Relaxed structures from a DFT study of the fcc Ir(111) / C2/m CuAl(010) junction

They can include metastable forms and reference structures, such as a clean host or a free molecule. Learned potentials proposed many of the starting structures, and made any amorphous part.

The stack (Al52Cu52Ir105), relaxed in r2SCAN under constraints:
209
Lattice="11.9129 0 0 -3.7826 11.2943 0 0 0 33" pbc="T T F"
Ir 10.305 0.13 6.5
Ir 5.587 0.668 6.5
Ir 0.868 1.206 6.5
Ir 8.063 1.744 6.5
Ir 3.344 2.282 6.5
Ir 10.539 2.82 6.5
Ir 5.821 3.357 6.5
Ir 1.102 3.895 6.5
Ir 8.297 4.433 6.5
Ir 3.578 4.971 6.5
Ir -1.14 5.509 6.5
Ir 6.055 6.047 6.5
Ir 1.336 6.584 6.5
Ir 8.531 7.122 6.5
Ir 3.812 7.66 6.5
Ir -0.906 8.198 6.5
Ir 6.288 8.736 6.5
Ir 1.57 9.274 6.5
Ir -3.148 9.811 6.5
Ir 4.046 10.349 6.5
Ir -0.672 10.887 6.5
Ir 8.739 0.32 8.719
Ir 4.021 0.857 8.719
Ir 11.215 1.395 8.719
Ir 6.497 1.933 8.719
Ir 1.779 2.471 8.719
Ir 8.973 3.009 8.719
Ir 4.255 3.546 8.719
Ir -0.464 4.084 8.719
Ir 6.731 4.622 8.719
Ir 2.013 5.16 8.719
Ir 9.207 5.698 8.719
Ir 4.489 6.236 8.719
Ir -0.23 6.773 8.719
Ir 6.965 7.311 8.719
Ir 2.247 7.849 8.719
Ir -2.472 8.387 8.719
Ir 4.723 8.925 8.719
Ir 0.004 9.463 8.719
Ir 7.199 10 8.719
Ir 2.48 10.538 8.719
Ir -2.238 11.076 8.719
Ir 7.174 0.513 10.907
Ir 2.454 1.05 10.923
Ir 9.659 1.583 10.907
Ir 4.922 2.133 10.913
Ir 0.219 2.661 10.915
Ir 7.401 3.208 10.912
Ir 2.688 3.739 10.921
Ir 9.885 4.277 10.915
Ir 5.158 4.817 10.921
Ir 0.449 5.351 10.915
Ir 7.637 5.89 10.921
Ir 2.923 6.426 10.917
Ir -1.798 6.967 10.918
Ir 5.399 7.496 10.92
Ir 0.679 8.044 10.911
Ir 7.875 8.574 10.92
Ir 3.156 9.116 10.911
Ir -1.561 9.654 10.915
Ir 5.636 10.185 10.915
Ir 0.91 10.736 10.912
Ir 8.114 11.265 10.915
Ir 10.328 0.15 13.112
Ir 5.598 0.72 13.1
Ir 0.887 1.244 13.146
Ir 8.095 1.793 13.098
Ir 10.587 2.842 13.126
Ir 5.838 3.403 13.145
Ir 8.327 4.467 13.134
Ir -1.13 5.546 13.124
Ir 1.346 6.628 13.126
Ir 8.548 7.147 13.145
Ir 3.835 7.689 13.126
Ir 6.322 8.755 13.148
Ir 1.597 9.312 13.129
Ir -3.11 9.83 13.129
Ir 4.065 10.388 13.12
Ir -0.659 10.921 13.137
Ir 3.362 2.319 13.156
Ir 1.129 3.933 13.153
Ir 3.592 5.001 13.15
Ir 6.06 6.076 13.152
Ir -0.873 8.233 13.15
Ir 8.762 0.369 15.289
Ir 11.228 1.401 15.341
Ir 6.535 1.975 15.322
Ir 9.023 3.039 15.339
Ir -0.455 4.13 15.346
Ir 9.23 5.723 15.336
Ir 2.492 10.607 15.298
Ir 4.044 0.89 15.352
Ir 6.77 4.645 15.38
Ir 2.014 5.221 15.351
Ir 4.494 6.264 15.419
Ir -0.222 6.789 15.354
Ir 6.982 7.327 15.431
Ir 2.248 7.895 15.355
Ir -2.444 8.404 15.4
Ir 4.735 8.956 15.39
Ir 0.041 9.494 15.418
Ir 7.246 10.018 15.353
Ir -2.217 11.107 15.378
Ir 1.778 2.513 15.506
Ir 4.264 3.582 15.495
Al 3.085 9.284 17.305
Al 5.696 10.29 17.279
Cu 7.243 0.544 17.393
Al 2.485 1.062 17.417
Al 5.084 2.064 17.375
Al 0.048 2.654 17.384
Al 7.629 3.151 17.408
Al 5.235 4.848 17.438
Al 5.338 7.522 17.429
Al -1.511 9.7 17.397
Cu 9.673 1.508 17.506
Al 2.574 3.938 17.455
Cu 9.927 4.289 17.527
Cu 0.378 5.401 17.541
Cu 7.721 5.772 17.526
Cu 2.805 6.59 17.53
Al 0.622 7.99 17.471
Al 7.98 8.43 17.457
Cu 0.973 10.84 17.504
Cu -1.761 6.961 17.555
Cu 8.108 11.194 17.559
Cu 4.526 9.394 19.335
Cu 4.321 1.09 19.541
Cu 8.031 1.567 19.499
Cu 0.407 3.818 19.528
Al 2.614 11.018 19.54
Cu 3.989 4.202 19.575
Cu 8.333 4.247 19.63
Cu 6.259 5.512 19.627
Al -1.259 5.596 19.572
Al 1.893 5.656 19.611
Cu 4.208 6.81 19.649
Cu 8.499 6.853 19.606
Cu 0.429 9.721 19.636
Cu 8.2 9.725 19.633
Cu -1.638 11.073 19.568
Al 6.167 11.248 19.629
Cu 0.159 1.256 19.665
Al 10.152 2.724 19.658
Al 2.314 8.283 19.691
Al 6.119 3.01 19.794
Al -1.558 8.425 19.779
Al 2.303 2.342 19.886
Al 6.381 7.976 19.935
Cu 4.37 11.13 21.542
Cu 6.096 1.193 21.628
Cu 0.309 5.475 21.62
Cu 10.388 1.123 21.732
Al 4.237 2.654 21.717
Cu 2.389 4.149 21.666
Cu 9.982 4.258 21.675
Al 4.824 5.451 21.674
Al 7.699 5.55 21.677
Cu -1.764 6.823 21.707
Cu 2.542 6.764 21.713
Al 0.346 8.091 21.732
Al 8.346 8.345 21.736
Cu 6.452 9.791 21.682
Cu 2.114 9.879 21.716
Al -3.044 11.125 21.669
Al -0.156 11.158 21.661
Al 8.201 2.493 21.801
Al 0.259 2.862 21.831
Al 4.319 8.541 21.804
Cu 4.433 1.12 23.727
Cu 0.124 1.201 23.727
Al 2.223 2.457 23.727
Al 10.188 2.665 23.727
Al 6.241 2.873 23.727
Cu 8.34 4.129 23.727
Cu 4.031 4.21 23.727
Al -1.133 5.483 23.727
Al 1.749 5.494 23.727
Cu 6.264 5.488 23.727
Cu 4.189 6.848 23.727
Cu 8.498 6.767 23.727
Al 6.288 8.104 23.727
Al 2.341 8.312 23.727
Al -1.607 8.52 23.727
Cu 0.492 9.776 23.727
Cu 8.096 9.857 23.727
Cu -1.583 11.136 23.727
Al 2.932 11.13 23.727
Al 5.815 11.141 23.727
Cu 10.39 1.12 25.759
Cu 6.08 1.201 25.759
Al 8.18 2.457 25.759
Al 4.232 2.665 25.759
Al 0.284 2.873 25.759
Cu 2.384 4.129 25.759
Cu 9.987 4.21 25.759
Cu 0.308 5.488 25.759
Al 4.823 5.483 25.759
Al 7.706 5.494 25.759
Cu -1.768 6.848 25.759
Cu 2.542 6.767 25.759
Al 0.332 8.104 25.759
Al 8.297 8.312 25.759
Al 4.349 8.52 25.759
Cu 6.449 9.776 25.759
Cu 2.139 9.857 25.759
Al -3.025 11.13 25.759
Al -0.142 11.141 25.759
Cu 4.373 11.136 25.759

The stack (Al51Cu51Ir105), relaxed in r2SCAN under constraints:
207
Lattice="11.9129 0 0 -3.7826 11.2943 0 0 0 33" pbc="T T F"
Ir 10.305 0.13 6.5
Ir 5.587 0.668 6.5
Ir 0.868 1.206 6.5
Ir 8.063 1.744 6.5
Ir 3.344 2.282 6.5
Ir 10.539 2.82 6.5
Ir 5.821 3.357 6.5
Ir 1.102 3.895 6.5
Ir 8.297 4.433 6.5
Ir 3.578 4.971 6.5
Ir -1.14 5.509 6.5
Ir 6.055 6.047 6.5
Ir 1.336 6.584 6.5
Ir 8.531 7.122 6.5
Ir 3.812 7.66 6.5
Ir -0.906 8.198 6.5
Ir 6.288 8.736 6.5
Ir 1.57 9.274 6.5
Ir -3.148 9.811 6.5
Ir 4.046 10.349 6.5
Ir -0.672 10.887 6.5
Ir 8.739 0.32 8.719
Ir 4.021 0.857 8.719
Ir 11.215 1.395 8.719
Ir 6.497 1.933 8.719
Ir 1.779 2.471 8.719
Ir 8.973 3.009 8.719
Ir 4.255 3.546 8.719
Ir -0.464 4.084 8.719
Ir 6.731 4.622 8.719
Ir 2.013 5.16 8.719
Ir 9.207 5.698 8.719
Ir 4.489 6.236 8.719
Ir -0.23 6.773 8.719
Ir 6.965 7.311 8.719
Ir 2.247 7.849 8.719
Ir -2.472 8.387 8.719
Ir 4.723 8.925 8.719
Ir 0.004 9.463 8.719
Ir 7.199 10 8.719
Ir 2.48 10.538 8.719
Ir -2.238 11.076 8.719
Ir 7.171 0.512 10.898
Ir 2.457 1.043 10.913
Ir 9.65 1.584 10.898
Ir 4.935 2.123 10.914
Ir 0.219 2.659 10.904
Ir 7.409 3.203 10.908
Ir 2.693 3.735 10.895
Ir 9.884 4.275 10.911
Ir 5.17 4.811 10.912
Ir 0.449 5.35 10.911
Ir 7.646 5.89 10.922
Ir 2.922 6.425 10.901
Ir -1.797 6.966 10.916
Ir 5.399 7.498 10.907
Ir 0.678 8.039 10.921
Ir 7.88 8.573 10.903
Ir 3.154 9.116 10.905
Ir -1.557 9.649 10.911
Ir 5.633 10.192 10.909
Ir 0.914 10.728 10.92
Ir 8.11 11.266 10.909
Ir 10.324 0.175 13.133
Ir 5.603 0.701 13.142
Ir 0.893 1.232 13.145
Ir 8.083 1.787 13.115
Ir 3.373 2.306 13.125
Ir 10.564 2.849 13.112
Ir 5.853 3.396 13.139
Ir 1.132 3.918 13.117
Ir 3.597 5 13.114
Ir -1.119 5.545 13.125
Ir 1.364 6.618 13.143
Ir 3.819 7.692 13.114
Ir 6.298 8.769 13.107
Ir -3.137 9.847 13.118
Ir 4.047 10.391 13.113
Ir -0.653 10.907 13.15
Ir 8.315 4.475 13.155
Ir 6.081 6.076 13.151
Ir 8.543 7.149 13.161
Ir -0.889 8.219 13.157
Ir 1.577 9.306 13.163
Ir 7.203 0.534 15.344
Ir 0.225 2.682 15.348
Ir 2.711 3.73 15.319
Ir 0.473 5.327 15.348
Ir 5.374 7.554 15.343
Ir 7.829 8.628 15.33
Ir 5.605 10.208 15.332
Ir 2.473 1.059 15.41
Ir 9.654 1.625 15.362
Ir 4.933 2.144 15.39
Ir 7.442 3.205 15.397
Ir 9.952 4.269 15.36
Ir 5.143 4.834 15.383
Ir 2.962 6.423 15.371
Ir -1.791 6.926 15.43
Ir 3.177 9.127 15.359
Ir -1.596 9.633 15.389
Ir 8.1 11.273 15.404
Ir 0.697 8.009 15.488
Ir 0.92 10.73 15.477
Ir 7.632 5.903 15.55
Al 10.156 0.168 17.398
Al 5.663 0.743 17.4
Al 0.939 1.274 17.396
Al 5.855 3.455 17.381
Al 8.57 4.421 17.398
Al 5.861 6.227 17.385
Al 1.465 6.426 17.439
Al 8.392 7.34 17.388
Al -0.943 8.093 17.413
Al 1.643 9.264 17.424
Al -0.761 10.822 17.389
Cu 8.146 1.864 17.525
Cu 10.74 2.763 17.55
Cu 1.349 3.787 17.51
Cu 3.621 4.912 17.531
Cu 5.984 8.931 17.522
Cu 8.604 9.842 17.511
Cu 3.941 10.548 17.531
Cu 3.464 2.179 17.588
Cu -0.814 5.291 17.573
Cu 3.729 7.754 17.559
Cu 5.266 2.221 19.521
Cu 7.474 3.466 19.49
Al 2.919 3.581 19.542
Cu 5.401 4.853 19.533
Cu 5.75 7.481 19.513
Cu -2.489 8.001 19.529
Cu -0.274 9.319 19.502
Al 0.068 3.616 19.573
Cu 9.764 4.761 19.596
Al 3.509 6.336 19.596
Cu 1.764 7.922 19.588
Al 4.094 9.257 19.562
Al 7.267 9.412 19.552
Cu 1.898 10.572 19.571
Cu -2.347 10.666 19.618
Al 11.477 0.811 19.682
Al 7.545 0.854 19.675
Cu 9.57 2.185 19.654
Al 7.664 6.007 19.735
Al -0.352 6.622 19.706
Al 3.466 0.621 19.779
Al 5.506 0.761 21.647
Cu 3.639 2.249 21.641
Cu -0.696 2.345 21.638
Al 6.06 3.538 21.6
Cu 1.541 3.587 21.618
Al 8.915 3.6 21.63
Cu 3.767 4.822 21.609
Cu -0.519 4.941 21.645
Al 9.567 6.419 21.635
Cu 3.396 7.947 21.632
Cu 7.7 7.857 21.571
Al -1.75 9.209 21.608
Cu 5.638 9.181 21.584
Al 1.118 9.257 21.621
Cu 3.562 10.552 21.644
Al 9.467 0.504 21.672
Al 1.511 0.993 21.699
Al 1.59 6.207 21.657
Cu 7.881 10.476 21.671
Al 5.586 6.547 21.769
Al 3.473 0.535 23.669
Al 11.439 0.743 23.669
Al 7.491 0.951 23.669
Cu 9.59 2.207 23.669
Cu 5.281 2.288 23.669
Al 0.117 3.561 23.669
Al 3 3.572 23.669
Cu 7.515 3.566 23.669
Cu 9.749 4.845 23.669
Cu 5.439 4.926 23.669
Al 7.538 6.182 23.669
Al 3.591 6.39 23.669
Al -0.357 6.598 23.669
Cu -2.567 7.935 23.669
Cu 1.742 7.854 23.669
Cu -0.333 9.214 23.669
Al 4.182 9.208 23.669
Al 7.065 9.219 23.669
Cu 1.901 10.492 23.669
Cu -2.409 10.573 23.669
Al 9.43 0.535 25.702
Al 5.482 0.743 25.702
Al 1.534 0.951 25.702
Cu 3.634 2.207 25.702
Cu -0.676 2.288 25.702
Cu 1.558 3.566 25.702
Al 6.073 3.561 25.702
Al 8.956 3.572 25.702
Cu 3.792 4.845 25.702
Cu -0.517 4.926 25.702
Al 1.582 6.182 25.702
Al 9.547 6.39 25.702
Al 5.6 6.598 25.702
Cu 3.389 7.935 25.702
Cu 7.699 7.854 25.702
Al -1.774 9.208 25.702
Al 1.108 9.219 25.702
Cu 5.623 9.214 25.702
Cu 7.857 10.492 25.702
Cu 3.548 10.573 25.702

The stack (Al50Cu50Ir105), relaxed in r2SCAN under constraints:
205
Lattice="11.9129 0 0 -3.7826 11.2943 0 0 0 33" pbc="T T F"
Ir 10.305 0.13 6.5
Ir 5.587 0.668 6.5
Ir 0.868 1.206 6.5
Ir 8.063 1.744 6.5
Ir 3.344 2.282 6.5
Ir 10.539 2.82 6.5
Ir 5.821 3.357 6.5
Ir 1.102 3.895 6.5
Ir 8.297 4.433 6.5
Ir 3.578 4.971 6.5
Ir -1.14 5.509 6.5
Ir 6.055 6.047 6.5
Ir 1.336 6.584 6.5
Ir 8.531 7.122 6.5
Ir 3.812 7.66 6.5
Ir -0.906 8.198 6.5
Ir 6.288 8.736 6.5
Ir 1.57 9.274 6.5
Ir -3.148 9.811 6.5
Ir 4.046 10.349 6.5
Ir -0.672 10.887 6.5
Ir 8.739 0.32 8.719
Ir 4.021 0.857 8.719
Ir 11.215 1.395 8.719
Ir 6.497 1.933 8.719
Ir 1.779 2.471 8.719
Ir 8.973 3.009 8.719
Ir 4.255 3.546 8.719
Ir -0.464 4.084 8.719
Ir 6.731 4.622 8.719
Ir 2.013 5.16 8.719
Ir 9.207 5.698 8.719
Ir 4.489 6.236 8.719
Ir -0.23 6.773 8.719
Ir 6.965 7.311 8.719
Ir 2.247 7.849 8.719
Ir -2.472 8.387 8.719
Ir 4.723 8.925 8.719
Ir 0.004 9.463 8.719
Ir 7.199 10 8.719
Ir 2.48 10.538 8.719
Ir -2.238 11.076 8.719
Ir 7.165 0.51 10.921
Ir 2.455 1.048 10.914
Ir 9.638 1.587 10.907
Ir 4.929 2.121 10.924
Ir 0.211 2.663 10.912
Ir 7.399 3.201 10.924
Ir 2.69 3.738 10.917
Ir 9.874 4.274 10.921
Ir 5.163 4.813 10.923
Ir 0.45 5.348 10.917
Ir 7.642 5.892 10.921
Ir 2.925 6.427 10.915
Ir -1.795 6.957 10.917
Ir 5.399 7.503 10.917
Ir 0.687 8.037 10.926
Ir 7.874 8.575 10.913
Ir 3.157 9.117 10.915
Ir -1.563 9.647 10.92
Ir 5.625 10.192 10.914
Ir 0.915 10.727 10.919
Ir 8.104 11.265 10.908
Ir 10.316 0.166 13.119
Ir 0.879 1.235 13.115
Ir 8.068 1.782 13.132
Ir 3.359 2.312 13.129
Ir 10.54 2.841 13.112
Ir 1.124 3.924 13.142
Ir 3.599 5.007 13.138
Ir -1.122 5.532 13.134
Ir 6.083 6.083 13.134
Ir 1.365 6.606 13.149
Ir 8.564 7.163 13.149
Ir 3.831 7.702 13.128
Ir -0.885 8.216 13.124
Ir 6.321 8.774 13.124
Ir -3.125 9.841 13.135
Ir 4.062 10.393 13.147
Ir -0.643 10.903 13.115
Ir 5.608 0.693 13.161
Ir 5.828 3.394 13.155
Ir 8.301 4.474 13.152
Ir 1.6 9.301 13.152
Ir 11.22 1.431 15.292
Ir 1.776 2.47 15.307
Ir -0.459 4.07 15.328
Ir 4.534 6.29 15.347
Ir 7.001 7.377 15.336
Ir 2.3 7.86 15.327
Ir 4.774 8.955 15.345
Ir 0.05 9.467 15.34
Ir 7.196 10.07 15.337
Ir -2.211 11.13 15.298
Ir 8.747 0.379 15.38
Ir 4.022 0.883 15.383
Ir 6.48 1.978 15.371
Ir 8.97 3.063 15.362
Ir 4.251 3.579 15.412
Ir 6.71 4.686 15.379
Ir 2.033 5.167 15.386
Ir 9.244 5.758 15.383
Ir -0.174 6.749 15.376
Ir -2.405 8.458 15.443
Ir 2.495 10.551 15.452
Al 7.914 1.883 17.383
Al 4.945 2.198 17.393
Al 8.208 4.674 17.379
Al 0.176 5.105 17.422
Al 8.693 7.353 17.42
Al -0.44 8.08 17.398
Al -3.234 10.255 17.366
Al 4.309 10.337 17.437
Al 0.61 10.725 17.403
Cu 10.217 0.557 17.519
Cu 2.407 0.833 17.526
Cu 0.359 2.163 17.5
Cu 2.481 3.467 17.522
Al 4.291 5.052 17.503
Cu 6.489 8.907 17.533
Cu 10.219 3.373 17.587
Cu 6.363 6.275 17.577
Cu 2.12 6.527 17.579
Cu 4.302 7.682 17.559
Cu 2.232 9.029 17.626
Cu 8.368 0.658 19.517
Cu 4.06 0.796 19.492
Cu 6.292 2.042 19.496
Al 10.803 1.967 19.529
Al 1.754 2.114 19.541
Cu 8.497 3.303 19.492
Cu 4.159 3.408 19.528
Al 2.289 4.921 19.542
Cu 0.441 6.422 19.544
Cu -1.643 7.679 19.536
Cu 0.56 9.043 19.526
Cu 8.237 8.976 19.525
Al 6.408 10.447 19.545
Al 6.26 4.639 19.563
Al -1.604 5.042 19.589
Cu 8.09 6.315 19.554
Al 2.895 7.711 19.593
Al 5.784 7.652 19.565
Al -1.597 10.381 19.568
Al 2.463 10.719 19.59
Cu 2.374 0.714 21.565
Cu 9.981 0.75 21.572
Cu 0.299 2.042 21.581
Al 4.817 2.04 21.567
Al 7.711 2.045 21.567
Cu 2.526 3.338 21.579
Cu 10.131 3.37 21.564
Al 0.314 4.662 21.608
Al 8.281 4.837 21.587
Al 4.322 5.088 21.596
Cu 6.438 6.322 21.585
Cu 2.108 6.424 21.59
Al -0.171 7.731 21.582
Cu 4.353 7.689 21.597
Al 8.856 7.65 21.585
Cu 6.596 8.949 21.579
Cu 2.268 9.057 21.59
Al 4.397 10.288 21.603
Al 0.427 10.534 21.581
Al -3.514 10.714 21.598
Cu 8.324 0.683 23.618
Cu 4.015 0.764 23.618
Al 1.733 2.048 23.618
Cu 6.249 2.042 23.618
Al 10.764 2.037 23.618
Cu 8.482 3.321 23.618
Cu 4.173 3.402 23.618
Al 6.272 4.658 23.618
Al 2.325 4.866 23.618
Al -1.623 5.074 23.618
Cu 0.476 6.33 23.618
Cu 8.08 6.411 23.618
Cu -1.599 7.689 23.618
Al 2.916 7.684 23.618
Al 5.799 7.695 23.618
Cu 0.635 8.968 23.618
Cu 8.238 9.049 23.618
Al -1.575 10.305 23.618
Al 6.39 10.513 23.618
Al 2.442 10.721 23.618
Cu 2.368 0.683 25.65
Cu 9.971 0.764 25.65
Cu 0.292 2.042 25.65
Al 4.807 2.037 25.65
Al 7.69 2.048 25.65
Cu 2.526 3.321 25.65
Cu 10.129 3.402 25.65
Al 0.316 4.658 25.65
Al 8.281 4.866 25.65
Al 4.333 5.074 25.65
Cu 6.433 6.33 25.65
Cu 2.123 6.411 25.65
Al -0.158 7.695 25.65
Cu 4.357 7.689 25.65
Al 8.872 7.684 25.65
Cu 2.282 9.049 25.65
Cu 6.591 8.968 25.65
Al 4.381 10.305 25.65
Al 0.433 10.513 25.65
Al -3.514 10.721 25.65

The stack (Al51Cu51Ir104), relaxed in r2SCAN under constraints:
206
Lattice="11.9129 0 0 -3.7826 11.2943 0 0 0 33" pbc="T T F"
Ir 10.305 0.13 6.5
Ir 5.587 0.668 6.5
Ir 0.868 1.206 6.5
Ir 8.063 1.744 6.5
Ir 3.344 2.282 6.5
Ir 10.539 2.82 6.5
Ir 5.821 3.357 6.5
Ir 1.102 3.895 6.5
Ir 8.297 4.433 6.5
Ir 3.578 4.971 6.5
Ir -1.14 5.509 6.5
Ir 6.055 6.047 6.5
Ir 1.336 6.584 6.5
Ir 8.531 7.122 6.5
Ir 3.812 7.66 6.5
Ir -0.906 8.198 6.5
Ir 6.288 8.736 6.5
Ir 1.57 9.274 6.5
Ir -3.148 9.811 6.5
Ir 4.046 10.349 6.5
Ir -0.672 10.887 6.5
Ir 8.739 0.32 8.719
Ir 4.021 0.857 8.719
Ir 11.215 1.395 8.719
Ir 6.497 1.933 8.719
Ir 1.779 2.471 8.719
Ir 8.973 3.009 8.719
Ir 4.255 3.546 8.719
Ir -0.464 4.084 8.719
Ir 6.731 4.622 8.719
Ir 2.013 5.16 8.719
Ir 9.207 5.698 8.719
Ir 4.489 6.236 8.719
Ir -0.23 6.773 8.719
Ir 6.965 7.311 8.719
Ir 2.247 7.849 8.719
Ir -2.472 8.387 8.719
Ir 4.723 8.925 8.719
Ir 0.004 9.463 8.719
Ir 7.199 10 8.719
Ir 2.48 10.538 8.719
Ir -2.238 11.076 8.719
Ir 7.168 0.518 10.917
Ir 2.458 1.044 10.92
Ir 9.65 1.587 10.915
Ir 4.939 2.125 10.918
Ir 0.218 2.661 10.91
Ir 7.405 3.202 10.925
Ir 2.694 3.736 10.911
Ir 9.881 4.274 10.917
Ir 5.167 4.813 10.914
Ir 0.45 5.349 10.915
Ir 7.637 5.883 10.929
Ir 2.923 6.431 10.911
Ir -1.801 6.961 10.926
Ir 5.398 7.507 10.912
Ir 0.676 8.036 10.915
Ir 7.872 8.575 10.918
Ir 3.15 9.12 10.911
Ir -1.565 9.646 10.917
Ir 5.63 10.2 10.912
Ir 0.914 10.727 10.92
Ir 8.108 11.27 10.912
Ir 10.325 0.169 13.139
Ir 5.61 0.715 13.148
Ir 0.893 1.236 13.131
Ir 8.055 1.791 13.147
Ir 3.4 2.303 13.128
Ir 10.562 2.848 13.119
Ir 1.123 3.924 13.121
Ir 3.61 5.002 13.113
Ir -1.119 5.535 13.136
Ir 6.073 6.073 13.137
Ir 1.357 6.623 13.13
Ir 8.55 7.143 13.143
Ir 3.834 7.696 13.122
Ir -0.885 8.223 13.145
Ir 6.295 8.78 13.127
Ir 1.576 9.309 13.128
Ir -3.131 9.848 13.117
Ir 4.057 10.404 13.127
Ir -0.647 10.911 13.137
Ir 5.859 3.373 13.172
Ir 8.31 4.457 13.164
Ir 8.716 0.377 15.321
Ir 4.047 0.91 15.345
Ir 1.839 2.501 15.325
Ir 9.016 3.017 15.323
Ir 4.263 3.577 15.325
Ir -0.442 4.09 15.314
Ir 2.05 5.158 15.34
Ir 4.469 6.266 15.329
Ir 4.705 8.982 15.312
Ir 7.201 10.022 15.337
Ir 2.522 10.583 15.312
Ir 11.228 1.433 15.378
Ir 6.768 4.654 15.407
Ir 9.269 5.727 15.44
Ir -0.173 6.745 15.378
Ir 6.933 7.368 15.372
Ir 2.276 7.874 15.377
Ir -2.499 8.439 15.353
Ir 0.025 9.475 15.437
Ir -2.241 11.099 15.378
Al 5.721 0.823 17.235
Al -0.964 8.075 17.346
Al 10.159 0.237 17.389
Al 0.966 1.32 17.381
Al 5.856 3.491 17.355
Al 8.54 4.407 17.378
Al 5.907 6.22 17.369
Al 1.527 6.447 17.431
Al 8.386 7.278 17.358
Al 1.686 9.309 17.373
Al -0.732 10.876 17.353
Cu 8.108 1.921 17.466
Cu 3.528 2.223 17.538
Cu 10.752 2.844 17.532
Cu 1.409 3.828 17.507
Cu 3.674 4.95 17.516
Cu -0.783 5.381 17.549
Cu 3.794 7.788 17.535
Cu 6.045 8.99 17.494
Cu -3.272 9.849 17.495
Cu 3.94 10.648 17.506
Cu -0.213 9.374 19.438
Cu 5.364 2.257 19.478
Cu 7.532 3.513 19.504
Al 2.995 3.608 19.518
Al 0.121 3.696 19.533
Cu 5.444 4.891 19.53
Cu 5.801 7.541 19.504
Cu 1.83 7.973 19.526
Cu -2.448 8.086 19.465
Al 4.166 9.325 19.51
Al 7.304 9.504 19.531
Cu 1.96 10.645 19.483
Cu 9.618 2.26 19.646
Cu 9.817 4.818 19.576
Al 3.563 6.37 19.573
Cu -2.288 10.75 19.558
Al 3.536 0.697 19.707
Al 7.611 0.921 19.655
Al 11.524 0.897 19.653
Al 7.707 6.043 19.712
Al -0.304 6.707 19.669
Cu 7.759 7.92 21.525
Cu 5.699 9.251 21.549
Al 9.528 0.573 21.642
Al 5.563 0.813 21.6
Cu 3.7 2.305 21.613
Cu -0.632 2.418 21.608
Al 6.114 3.589 21.573
Cu 1.602 3.651 21.582
Al 8.976 3.666 21.611
Cu 3.824 4.878 21.584
Cu -0.457 5.011 21.611
Al 1.652 6.268 21.63
Al 9.62 6.483 21.596
Cu 3.463 8.008 21.58
Al -1.686 9.276 21.563
Al 1.185 9.319 21.57
Cu 7.949 10.548 21.637
Cu 3.623 10.611 21.608
Al 1.578 1.058 21.657
Al 5.648 6.597 21.736
Al 3.536 0.599 23.634
Al 11.501 0.807 23.634
Al 7.553 1.015 23.634
Cu 9.653 2.271 23.634
Cu 5.343 2.352 23.634
Al 0.179 3.625 23.634
Al 3.062 3.636 23.634
Cu 7.577 3.631 23.634
Cu 9.811 4.909 23.634
Cu 5.502 4.99 23.634
Al 7.601 6.246 23.634
Al 3.653 6.454 23.634
Al -0.294 6.662 23.634
Cu 1.805 7.918 23.634
Cu -2.504 7.999 23.634
Cu -0.271 9.278 23.634
Al 4.245 9.273 23.634
Al 7.127 9.283 23.634
Cu -2.346 10.637 23.634
Cu 1.963 10.556 23.634
Al 9.492 0.599 25.666
Al 5.545 0.807 25.666
Al 1.597 1.015 25.666
Cu 3.696 2.271 25.666
Cu -0.613 2.352 25.666
Cu 1.621 3.631 25.666
Al 6.136 3.625 25.666
Al 9.019 3.636 25.666
Cu 3.855 4.909 25.666
Cu -0.455 4.99 25.666
Al 1.645 6.246 25.666
Al 9.61 6.454 25.666
Al 5.662 6.662 25.666
Cu 7.761 7.918 25.666
Cu 3.452 7.999 25.666
Al -1.712 9.273 25.666
Al 1.171 9.283 25.666
Cu 5.686 9.278 25.666
Cu 3.61 10.637 25.666
Cu 7.92 10.556 25.666
